Relaxed crystal structures

Ni3VTe4 (P-3m1), relaxed in r2SCAN:
{"group": "P-3m1", "cell": {"a": 4.025, "c": 11.291}, "sites": [["V", "1a", 0, 0, 0], ["Ni", "2c", 0, 0, 0.2615], ["Ni", "1b", 0, 0, 0.5], ["Te", "2d", "1/3", "2/3", 0.1377], ["Te", "2d", "1/3", "2/3", 0.6166]]}

V3Ge (Pm-3n), no spin, relaxed in r2SCAN:
{"group": "Pm-3n", "cell": {"a": 4.736}, "sites": [["V", "6c", 0.25, 0, 0.5], ["Ge", "2a", 0, 0, 0]]}

AlCr2S4 (Fd-3m), relaxed in r2SCAN:
{"group": "Fd-3m", "origin": 2, "cell": {"a": 10.044}, "sites": [["Al", "8a", 0.125, 0.125, 0.125], ["Cr", "16d", 0.5, 0.5, 0.5], ["S", "32e", 0.2563, 0.2563, 0.2563]]}
